Relaxed point defects in GaSeSiAs (P-6m2)

Each is one defect in a periodic cell, named by the atoms that it adds and removes. Nearby atoms may have rearranged, and its site needn't be the most stable one. Unless it was free, the lattice is the bulk crystal's, which may come from another functional.

Se in place of one Ga atom (As14Ga13Se15Si14, charge -1), loosely relaxed in r2SCAN+rVV10:
56
Lattice="7.4008 6.4093 0 -1.8502 9.6139 0 0 0 16.0078" pbc="T T T"
Se 6.82 6.624 0.492
Ga 1.892 3.135 1.14
Ga 5.614 9.62 1.211
Ga -0.031 6.525 1.339
Ga 1.781 9.507 1.309
Ga 3.746 6.238 1.429
Ga 3.687 12.925 1.433
Se 0.05 1.829 2.134
Se 1.717 5.193 2.417
Se 3.779 8.516 2.355
Se 1.834 11.67 2.393
Se 5.567 11.717 2.455
Se 0.093 8.506 2.604
Se 5.291 5.164 2.893
As 1.823 3.171 5.742
As -0.029 6.38 5.74
As 3.664 6.396 5.736
As 7.379 6.396 5.74
As 1.835 9.592 5.733
As 3.686 12.776 5.745
As 5.537 9.58 5.75
Si -0.005 2.106 6.836
Si 1.836 5.309 6.809
Si 5.536 5.311 6.796
Si -0.004 8.519 6.805
Si 3.691 8.52 6.822
Si 1.843 11.717 6.816
Si 5.548 11.71 6.831
Si -0.005 2.119 9.185
Si 1.849 5.318 9.162
Si 5.542 5.313 9.152
Si 0.006 8.518 9.161
Si 3.695 8.528 9.171
Si 1.848 11.724 9.164
Si 5.554 11.725 9.178
As 1.845 3.192 10.245
As 3.684 6.391 10.24
As 3.682 12.8 10.241
As 5.533 15.995 10.23
As -0.009 6.39 10.251
As 1.834 9.597 10.252
As 5.523 9.598 10.261
Se 0.069 2.441 13.335
Se 0.145 8.595 13.525
Se 5.555 5.377 13.569
Se 1.905 5.485 13.689
Se 1.978 11.821 13.687
Se 5.578 11.884 13.687
Se 3.775 8.566 13.752
Ga 0.105 0.26 14.255
Ga 1.908 3.29 14.733
Ga 5.648 9.708 14.801
Ga 0.018 6.529 14.907
Ga 1.889 9.669 14.893
Ga 3.792 6.425 14.987
Ga 3.768 12.949 14.974

Se in place of one Ga atom (As14Ga13Se15Si14, charge -3), loosely relaxed in r2SCAN+rVV10:
56
Lattice="7.4008 6.4093 0 -1.8502 9.6139 0 0 0 16.0078" pbc="T T T"
Se 7.335 6.479 0.435
Ga 1.669 3.067 1.396
Ga 3.897 6.301 1.397
Ga -0.024 6.627 1.394
Ga 1.686 9.5 1.362
Ga 5.784 9.494 1.351
Ga 3.706 13.042 1.375
Se 1.838 5.329 2.331
Se 3.779 8.555 2.332
Se 1.853 11.707 2.342
Se 5.537 11.777 2.362
Se 0.003 2.312 2.913
Se 5.37 5.215 2.913
Se 0.184 8.471 2.865
As 1.859 3.211 5.666
As -0.018 6.395 5.669
As 3.68 6.433 5.668
As 7.391 6.411 5.672
As 1.845 9.633 5.676
As 5.525 9.615 5.679
As 3.701 12.804 5.677
Si 0.007 2.145 6.737
Si 1.856 5.345 6.744
Si 5.544 5.338 6.736
Si 0.012 8.538 6.739
Si 3.685 8.556 6.777
Si 5.558 11.736 6.776
Si 1.868 11.757 6.776
Si 0.005 2.15 9.094
Si 1.858 5.343 9.096
Si 5.54 5.332 9.093
Si 0.019 8.534 9.096
Si 3.695 8.547 9.118
Si 5.556 11.741 9.116
Si 1.861 11.751 9.116
As 1.844 3.217 10.192
As -0.004 6.405 10.197
As 3.687 6.413 10.197
As 7.391 6.41 10.151
As 1.84 9.622 10.207
As 5.536 9.613 10.204
As 3.694 12.82 10.2
Se -0.001 2.298 13.347
Se 5.4 5.247 13.363
Se 0.136 8.476 13.376
Se 1.826 11.739 13.849
Se 5.547 11.794 13.823
Se 1.84 5.346 13.856
Se 3.742 8.542 13.854
Ga 7.38 6.416 14.207
Ga 1.732 9.542 14.937
Ga 5.697 9.571 14.929
Ga 3.687 12.967 14.945
Ga 1.698 3.121 14.957
Ga 3.824 6.329 14.96
Ga -0.018 6.575 14.954

Se in place of one Ga atom (As14Ga13Se15Si14, charge -2, atomic moments summing to 0.6 μB), relaxed in r2SCAN+rVV10:
56
Lattice="7.4008 6.4093 0 -1.8502 9.6139 0 0 0 16.0078" pbc="T T T"
Se -1.566 9.788 0.515
Ga -0.014 6.534 1.307
Ga 1.724 9.533 1.285
Ga 1.677 3.111 1.357
Ga 3.851 6.342 1.39
Ga 5.679 9.564 1.358
Ga 3.669 13.016 1.365
Se 1.822 11.708 2.344
Se 1.837 5.355 2.361
Se 3.723 8.572 2.387
Se 5.525 11.795 2.373
Se 0.058 8.505 2.653
Se -0.032 2.32 2.813
Se 5.396 5.259 2.813
As 1.843 3.203 5.694
As -0.023 6.402 5.702
As 3.671 6.418 5.694
As 7.385 6.404 5.716
As 1.831 9.612 5.709
As 5.517 9.61 5.708
As 3.684 12.799 5.694
Si -0.004 2.138 6.772
Si 1.845 5.336 6.774
Si 5.535 5.327 6.764
Si 0 8.532 6.787
Si 3.682 8.539 6.799
Si 1.851 11.742 6.788
Si 5.544 11.737 6.791
Si -0.004 2.14 9.128
Si 1.853 5.33 9.126
Si 5.532 5.327 9.122
Si 0.004 8.532 9.141
Si 3.694 8.541 9.144
Si 1.853 11.747 9.135
Si 5.546 11.737 9.137
As 1.837 3.203 10.218
As -0.013 6.392 10.216
As 3.679 6.406 10.221
As 7.374 6.406 10.191
As 1.836 9.621 10.224
As 5.531 9.612 10.228
As 3.686 12.815 10.22
Se 0.16 8.448 13.347
Se -0.004 2.27 13.416
Se 5.458 5.276 13.443
Se 1.892 5.34 13.786
Se 3.754 8.542 13.762
Se 1.838 11.744 13.798
Se 5.545 11.766 13.776
Ga -1.79 9.59 14.249
Ga 1.742 3.147 14.928
Ga 3.807 6.377 14.939
Ga 0.013 6.51 14.871
Ga 1.774 9.54 14.867
Ga 5.644 9.578 14.92
Ga 3.691 12.925 14.931

Se in place of one Si atom (As14Ga14Se15Si13, charge -1, atomic moments summing to 0.5 μB), relaxed in r2SCAN+rVV10:
56
Lattice="7.4008 6.4093 0 -1.8502 9.6139 0 0 0 16.0078" pbc="T T T"
Ga 1.898 3.169 1.232
Ga 0.046 6.38 1.232
Ga 3.733 6.38 1.215
Ga -1.816 9.586 1.24
Ga 1.893 9.585 1.226
Ga 5.59 9.583 1.237
Ga 3.738 12.784 1.233
Se 0.052 2.112 2.427
Se 1.903 5.306 2.418
Se 5.585 5.311 2.41
Se 0.051 8.519 2.415
Se 3.743 8.508 2.411
Se 1.902 11.715 2.427
Se 5.603 11.724 2.416
As 5.106 9.808 5.516
As 5.467 15.793 5.562
As 2.039 3.264 5.717
As -0.008 6.36 5.775
As 3.665 6.497 5.758
As 1.708 9.598 5.799
As 3.625 12.88 5.779
Si 1.9 5.358 6.806
Si 5.508 5.398 6.796
Si -0.147 8.518 6.795
Si 3.612 8.602 6.796
Si 5.475 11.769 6.754
Se -0.029 2.509 6.927
Si 1.855 11.714 6.857
Si -0.056 8.55 9.146
Si 3.678 8.574 9.148
Si 5.527 11.758 9.117
Si 1.851 5.356 9.158
Si 5.545 5.378 9.152
Si 1.84 11.768 9.196
Si 0.028 2.175 9.266
As -0.041 6.413 10.214
As 3.677 6.447 10.23
As 1.798 9.615 10.233
As 5.51 9.649 10.241
As 3.693 12.85 10.235
As 1.858 3.261 10.301
As 7.373 6.42 10.277
Se 0.052 2.105 13.624
Se 1.9 5.312 13.612
Se 5.602 5.308 13.617
Se 0.046 8.515 13.619
Se 3.75 8.524 13.614
Se 1.906 11.722 13.608
Se 5.602 11.721 13.621
Ga 1.899 3.176 14.806
Ga 0.046 6.38 14.81
Ga 3.741 6.382 14.796
Ga -1.812 9.582 14.815
Ga 1.89 9.589 14.803
Ga 5.593 9.585 14.812
Ga 3.742 12.786 14.809

Si in place of one Ga atom (As32Ga31Se32Si33, charge +1), relaxed in r2SCAN+rVV10:
128
Lattice="14.8016 0 0 7.4008 12.8185 0 0 0 16.0078" pbc="T T T"
Ga 7.407 0.021 1.216
Ga 3.757 0.067 1.192
Ga 11.067 0.066 1.191
Ga 1.924 3.239 1.191
Ga 5.567 3.229 1.214
Ga 9.254 3.228 1.214
Ga 12.894 3.239 1.19
Ga 7.412 6.415 1.213
Ga 11.109 6.428 1.215
Ga 14.807 6.431 1.211
Ga 18.511 6.43 1.216
Ga 5.586 9.569 1.192
Ga 9.247 9.56 1.192
Ga 12.962 9.635 1.212
Ga 16.662 9.635 1.211
Si 0.012 0.018 1.25
Se 14.81 2.082 2.317
Se 9.2 11.801 2.313
Se 20.426 11.805 2.317
Se 3.719 2.161 2.431
Se 7.41 2.154 2.404
Se 11.099 2.16 2.431
Se 12.966 5.347 2.409
Se 16.65 5.35 2.408
Se 5.557 5.361 2.404
Se 9.264 5.359 2.406
Se 7.413 8.545 2.431
Se 11.109 8.575 2.414
Se 14.812 8.566 2.402
Se 18.52 8.578 2.408
Se 12.946 11.767 2.413
Se 16.673 11.771 2.408
As 5.547 3.201 5.753
As 9.249 3.201 5.753
As 12.951 3.2 5.755
As 16.646 3.2 5.755
As 7.398 6.406 5.753
As 11.099 6.406 5.753
As 14.799 6.407 5.753
As 18.499 6.407 5.752
As 9.249 9.614 5.755
As 12.95 9.61 5.753
As 16.649 9.61 5.752
As 20.35 9.614 5.755
As 7.399 12.816 5.758
As 11.096 12.814 5.754
As 14.799 12.815 5.753
As 18.502 12.813 5.755
Si 3.698 2.134 6.824
Si 7.399 2.133 6.824
Si 11.101 2.134 6.824
Si 14.8 2.134 6.83
Si 5.548 5.339 6.824
Si 9.25 5.339 6.824
Si 12.95 5.339 6.824
Si 16.65 5.339 6.824
Si 7.399 8.544 6.824
Si 11.1 8.544 6.824
Si 14.8 8.544 6.825
Si 18.5 8.544 6.824
Si 9.249 11.749 6.83
Si 12.95 11.748 6.824
Si 16.65 11.747 6.824
Si 20.352 11.749 6.83
Si 3.699 2.134 9.177
Si 7.399 2.134 9.175
Si 11.1 2.134 9.177
Si 14.8 2.133 9.18
Si 5.55 5.338 9.175
Si 9.25 5.338 9.175
Si 12.95 5.338 9.175
Si 16.651 5.338 9.175
Si 7.4 8.542 9.177
Si 11.1 8.542 9.176
Si 14.801 8.543 9.176
Si 18.501 8.542 9.175
Si 9.249 11.748 9.18
Si 12.95 11.748 9.175
Si 16.651 11.748 9.175
Si 20.352 11.748 9.18
As 1.847 3.202 10.248
As 5.549 3.202 10.247
As 9.248 3.202 10.247
As 12.949 3.202 10.248
As 3.698 6.405 10.246
As 7.398 6.405 10.247
As 11.098 6.406 10.246
As 14.799 6.406 10.246
As 5.548 9.611 10.248
As 9.249 9.61 10.248
As 12.949 9.611 10.245
As 16.65 9.611 10.245
As 11.099 12.815 10.247
As 14.799 12.816 10.246
As 18.5 12.815 10.248
As 7.398 12.816 10.253
Se 3.724 2.162 13.579
Se 7.411 2.155 13.602
Se 11.103 2.161 13.581
Se 5.558 5.359 13.6
Se 9.257 5.357 13.603
Se 12.962 5.367 13.595
Se 16.663 5.366 13.597
Se 7.418 8.549 13.578
Se 11.119 8.559 13.591
Se 14.812 8.566 13.602
Se 18.51 8.566 13.596
Se 12.967 11.766 13.594
Se 16.66 11.769 13.595
Se 14.814 2.145 13.661
Se 9.255 11.771 13.663
Se 20.372 11.769 13.656
Ga 0.009 0.018 14.818
Ga 3.741 0.039 14.776
Ga 7.412 0.022 14.789
Ga 11.089 0.039 14.776
Ga 1.896 3.239 14.776
Ga 5.567 3.23 14.79
Ga 9.257 3.225 14.789
Ga 12.935 3.24 14.775
Ga 3.713 6.433 14.789
Ga 7.408 6.422 14.788
Ga 11.107 6.427 14.788
Ga 14.811 6.432 14.789
Ga 5.573 9.596 14.776
Ga 9.266 9.595 14.777
Ga 12.962 9.634 14.789
Ga 16.662 9.637 14.789

Se in place of one As atom (As31Ga32Se33Si32, charge +1), relaxed in r2SCAN+rVV10:
128
Lattice="14.8016 0 0 7.4008 12.8185 0 0 0 16.0078" pbc="T T T"
Ga 0.003 0.002 1.207
Ga 3.703 0.002 1.211
Ga 7.404 0.002 1.211
Ga 11.104 0.003 1.212
Ga 1.854 3.205 1.211
Ga 5.554 3.206 1.21
Ga 9.253 3.207 1.211
Ga 12.954 3.206 1.211
Ga 3.704 6.411 1.211
Ga 7.404 6.41 1.21
Ga 11.104 6.411 1.211
Ga 14.805 6.412 1.21
Ga 5.555 9.615 1.212
Ga 9.254 9.615 1.211
Ga 12.956 9.615 1.21
Ga 16.654 9.615 1.211
Se 3.703 2.138 2.398
Se 7.403 2.138 2.397
Se 11.104 2.138 2.398
Se 14.804 2.135 2.399
Se 5.553 5.342 2.397
Se 9.253 5.342 2.397
Se 12.954 5.342 2.396
Se 16.654 5.341 2.396
Se 7.404 8.546 2.398
Se 11.103 8.548 2.396
Se 14.804 8.547 2.398
Se 18.505 8.548 2.397
Se 9.25 11.753 2.399
Se 12.953 11.752 2.397
Se 16.655 11.752 2.397
Se 20.357 11.753 2.399
As 5.523 3.191 5.734
As 9.223 3.191 5.733
As 12.913 3.185 5.724
As 16.63 3.183 5.725
As 7.373 6.394 5.733
As 11.07 6.394 5.727
As 14.775 6.396 5.727
As 18.479 6.394 5.727
As 9.213 9.595 5.722
As 12.925 9.6 5.727
As 16.628 9.602 5.727
As 20.339 9.597 5.724
As 11.07 12.815 5.725
As 14.775 12.809 5.727
As 18.481 12.816 5.723
Se 22.178 12.807 5.888
Si 3.68 2.129 6.822
Si 7.374 2.124 6.811
Si 11.065 2.128 6.822
Si 5.524 5.328 6.811
Si 9.223 5.328 6.811
Si 12.927 5.336 6.805
Si 16.624 5.334 6.804
Si 7.376 8.522 6.822
Si 11.081 8.533 6.805
Si 14.778 8.535 6.801
Si 18.473 8.534 6.804
Si 12.929 11.733 6.804
Si 16.625 11.735 6.804
Si 14.771 2.217 6.853
Si 9.303 11.688 6.852
Si 20.25 11.692 6.853
Si 3.672 2.122 9.17
Si 7.374 2.125 9.161
Si 11.076 2.124 9.171
Si 14.774 2.127 9.202
Si 5.525 5.325 9.161
Si 9.225 5.327 9.161
Si 12.925 5.328 9.158
Si 16.627 5.327 9.157
Si 7.376 8.532 9.171
Si 11.075 8.532 9.158
Si 14.778 8.534 9.154
Si 18.479 8.534 9.157
Si 9.226 11.734 9.202
Si 12.925 11.739 9.157
Si 16.629 11.741 9.157
Si 20.325 11.737 9.202
As 5.522 3.189 10.237
As 9.224 3.191 10.238
As 12.918 3.198 10.248
As 16.629 3.197 10.247
As 7.374 6.394 10.237
As 11.075 6.396 10.231
As 14.775 6.396 10.224
As 18.474 6.398 10.229
As 9.227 9.591 10.248
As 12.925 9.601 10.225
As 16.628 9.603 10.225
As 20.325 9.594 10.247
As 11.08 12.805 10.247
As 14.775 12.804 10.229
As 18.469 12.809 10.248
As 22.176 12.806 10.253
Se 3.703 2.137 13.601
Se 7.404 2.137 13.602
Se 11.105 2.137 13.601
Se 14.805 2.138 13.602
Se 5.554 5.342 13.602
Se 9.255 5.342 13.601
Se 12.955 5.341 13.603
Se 16.655 5.341 13.603
Se 7.404 8.547 13.601
Se 11.104 8.547 13.603
Se 14.805 8.547 13.601
Se 18.506 8.547 13.604
Se 9.254 11.751 13.602
Se 12.954 11.751 13.603
Se 16.656 11.751 13.604
Se 20.355 11.751 13.602
Ga 0.004 0.002 14.787
Ga 3.704 0.002 14.789
Ga 7.405 0.002 14.789
Ga 11.105 0.002 14.789
Ga 1.855 3.206 14.789
Ga 5.554 3.206 14.788
Ga 9.255 3.207 14.789
Ga 12.954 3.206 14.789
Ga 3.705 6.411 14.79
Ga 7.405 6.411 14.789
Ga 11.105 6.411 14.789
Ga 14.806 6.412 14.789
Ga 5.555 9.615 14.789
Ga 9.255 9.615 14.789
Ga 12.956 9.615 14.789
Ga 16.655 9.615 14.789

Ga in place of one Si atom (As32Ga33Se32Si31, charge -1), relaxed in r2SCAN+rVV10:
128
Lattice="14.8016 0 0 7.4008 12.8185 0 0 0 16.0078" pbc="T T T"
Ga -0.001 0.001 1.215
Ga 3.698 0.001 1.212
Ga 7.399 0.001 1.212
Ga 11.101 0.001 1.211
Ga 1.85 3.204 1.215
Ga 5.548 3.205 1.212
Ga 9.251 3.205 1.212
Ga 12.951 3.204 1.215
Ga 3.7 6.408 1.212
Ga 7.4 6.41 1.214
Ga 11.1 6.408 1.212
Ga 14.8 6.409 1.212
Ga 5.551 9.613 1.212
Ga 9.248 9.613 1.212
Ga 12.95 9.612 1.212
Ga 16.65 9.612 1.212
Se 3.701 2.135 2.4
Se 7.398 2.137 2.397
Se 11.097 2.135 2.398
Se 14.8 2.136 2.403
Se 5.549 5.34 2.401
Se 9.248 5.341 2.401
Se 12.949 5.342 2.399
Se 16.65 5.343 2.398
Se 7.399 8.545 2.403
Se 11.098 8.545 2.399
Se 14.799 8.545 2.399
Se 18.5 8.545 2.398
Se 9.25 11.748 2.399
Se 12.949 11.749 2.397
Se 16.649 11.749 2.396
Se 20.348 11.748 2.397
As 12.826 3.214 5.696
As 16.644 3.213 5.699
As 22.135 12.727 5.697
As 5.501 3.179 5.761
As 9.175 3.18 5.757
As 7.341 6.389 5.753
As 11.038 6.396 5.76
As 14.738 6.376 5.764
As 18.443 6.4 5.762
As 9.196 9.587 5.762
As 12.886 9.59 5.761
As 16.589 9.593 5.761
As 20.28 9.586 5.759
As 11.027 12.8 5.764
As 14.738 12.798 5.76
As 18.446 12.804 5.763
Si 3.629 2.139 6.807
Si 7.34 2.118 6.833
Si 11.043 2.141 6.809
Ga 14.735 2.113 6.794
Si 5.492 5.322 6.821
Si 9.19 5.32 6.821
Si 12.875 5.294 6.809
Si 16.607 5.299 6.806
Si 7.338 8.526 6.821
Si 11.034 8.52 6.83
Si 14.739 8.516 6.824
Si 18.442 8.525 6.833
Si 9.158 11.729 6.809
Si 12.882 11.733 6.824
Si 16.596 11.735 6.826
Si 20.311 11.724 6.81
Si 3.631 2.128 9.163
Si 7.34 2.12 9.18
Si 11.044 2.125 9.165
Si 14.737 2.113 9.178
Si 5.495 5.327 9.173
Si 9.187 5.319 9.173
Si 12.884 5.307 9.164
Si 16.594 5.307 9.163
Si 7.34 8.523 9.173
Si 11.03 8.52 9.177
Si 14.735 8.52 9.174
Si 18.443 8.522 9.179
Si 9.175 11.731 9.165
Si 12.884 11.73 9.174
Si 16.591 11.729 9.175
Si 20.302 11.73 9.166
As 5.486 3.189 10.241
As 9.191 3.185 10.249
As 11.036 6.383 10.245
As 14.738 6.378 10.231
As 18.439 6.383 10.244
As 9.184 9.595 10.248
As 12.882 9.59 10.242
As 16.587 9.588 10.243
As 20.292 9.592 10.245
As 11.029 12.804 10.231
As 14.737 12.797 10.243
As 18.445 12.8 10.231
As 12.88 3.186 10.268
As 16.593 3.186 10.265
As 7.343 6.39 10.252
As 22.138 12.789 10.271
Se 3.699 2.134 13.605
Se 7.4 2.135 13.603
Se 11.099 2.134 13.603
Se 14.799 2.135 13.605
Se 5.55 5.34 13.605
Se 9.25 5.34 13.604
Se 12.95 5.34 13.606
Se 16.65 5.34 13.607
Se 7.399 8.544 13.602
Se 11.1 8.545 13.604
Se 14.8 8.545 13.601
Se 18.5 8.545 13.604
Se 9.249 11.749 13.606
Se 12.95 11.749 13.603
Se 16.65 11.749 13.601
Se 20.349 11.75 13.606
Ga 3.7 -0.001 14.792
Ga 7.4 -0.001 14.791
Ga 11.099 0 14.792
Ga 14.8 0.001 14.794
Ga 1.849 3.203 14.793
Ga 5.55 3.204 14.791
Ga 9.251 3.204 14.791
Ga 12.95 3.203 14.793
Ga 3.7 6.41 14.792
Ga 7.401 6.41 14.792
Ga 11.1 6.409 14.792
Ga 14.801 6.411 14.792
Ga 5.55 9.614 14.792
Ga 9.249 9.613 14.792
Ga 12.952 9.613 14.791
Ga 16.65 9.615 14.79

As in place of one Se atom (As33Ga32Se31Si32, charge -1), relaxed in r2SCAN+rVV10:
128
Lattice="14.8016 0 0 7.4008 12.8185 0 0 0 16.0078" pbc="T T T"
Ga 3.69 0.017 1.222
Ga 7.402 0.008 1.211
Ga 11.119 0.014 1.223
Ga 5.547 3.201 1.209
Ga 9.269 3.201 1.209
Ga 7.406 6.417 1.208
Ga 11.123 6.406 1.21
Ga 14.807 6.396 1.223
Ga 18.495 6.409 1.209
Ga 9.254 9.637 1.21
Ga 12.952 9.615 1.21
Ga 16.658 9.617 1.21
Ga 20.354 9.637 1.209
Ga 14.804 0.132 1.292
Ga 13.063 3.144 1.293
Ga 16.555 3.151 1.292
Se 3.723 2.146 2.401
Se 7.407 2.144 2.389
Se 11.088 2.142 2.402
Se 5.555 5.345 2.386
Se 9.256 5.347 2.386
Se 12.947 5.355 2.401
Se 16.668 5.36 2.401
Se 11.099 8.548 2.387
Se 18.509 8.549 2.389
Se 7.403 8.553 2.388
Se 14.805 8.551 2.389
Se 9.259 11.743 2.4
Se 20.349 11.742 2.401
Se 12.953 11.752 2.389
Se 16.652 11.754 2.388
As 14.81 2.145 2.594
As 1.851 3.204 5.746
As 12.943 3.205 5.743
As 7.397 12.81 5.744
As 5.548 3.202 5.755
As 9.248 3.202 5.755
As 7.398 6.407 5.755
As 11.099 6.406 5.754
As 14.798 6.405 5.753
As 18.499 6.408 5.755
As 9.248 9.612 5.754
As 12.948 9.611 5.754
As 16.648 9.611 5.755
As 20.349 9.612 5.754
As 11.098 12.816 5.754
As 14.799 12.817 5.755
As 18.5 12.817 5.754
Si 3.697 2.136 6.826
Si 7.399 2.136 6.828
Si 11.101 2.136 6.827
Si 14.797 2.134 6.81
Si 5.548 5.34 6.827
Si 9.25 5.34 6.827
Si 12.949 5.337 6.826
Si 16.65 5.339 6.826
Si 7.398 8.545 6.827
Si 11.098 8.543 6.827
Si 14.799 8.542 6.826
Si 18.5 8.545 6.827
Si 12.948 11.749 6.826
Si 16.65 11.749 6.827
Si 20.351 11.75 6.827
Si 9.246 11.75 6.826
Si 3.699 2.134 9.176
Si 7.398 2.135 9.178
Si 11.097 2.134 9.177
Si 14.801 2.135 9.163
Si 5.55 5.339 9.177
Si 9.248 5.339 9.177
Si 12.949 5.34 9.176
Si 16.65 5.339 9.176
Si 7.399 8.543 9.177
Si 11.099 8.545 9.177
Si 14.799 8.544 9.176
Si 18.499 8.543 9.177
Si 9.25 11.747 9.175
Si 12.948 11.748 9.176
Si 16.648 11.748 9.176
Si 20.349 11.747 9.176
As 14.799 0 10.243
As 12.951 3.2 10.243
As 16.647 3.201 10.246
As 3.699 6.406 10.25
As 11.097 6.407 10.249
As 14.799 6.407 10.249
As 14.798 12.816 10.249
As 18.498 12.815 10.25
As 5.547 3.203 10.251
As 9.247 3.203 10.251
As 7.398 6.407 10.252
As 5.548 9.61 10.25
As 9.247 9.611 10.251
As 12.948 9.612 10.25
As 16.648 9.611 10.251
As 11.098 12.816 10.25
Se 3.693 2.145 13.61
Se 7.404 2.142 13.603
Se 11.118 2.143 13.611
Se 14.807 2.141 13.646
Se 5.554 5.345 13.607
Se 9.254 5.341 13.607
Se 12.959 5.332 13.613
Se 16.655 5.332 13.612
Se 11.104 8.548 13.609
Se 14.804 8.545 13.607
Se 18.507 8.55 13.605
Se 7.404 8.552 13.606
Se 9.246 11.766 13.613
Se 12.955 11.757 13.609
Se 16.656 11.754 13.607
Se 20.363 11.765 13.611
Ga 3.699 0.011 14.797
Ga 7.406 0.007 14.79
Ga 11.111 0.009 14.797
Ga 5.546 3.203 14.79
Ga 9.265 3.2 14.79
Ga 7.406 6.416 14.79
Ga 11.115 6.406 14.791
Ga 14.808 6.404 14.797
Ga 18.497 6.41 14.79
Ga 9.255 9.632 14.791
Ga 12.957 9.619 14.79
Ga 16.655 9.617 14.789
Ga 20.355 9.632 14.79
Ga 0.003 0.007 14.864
Ga 1.857 3.209 14.863
Ga 12.957 3.209 14.864
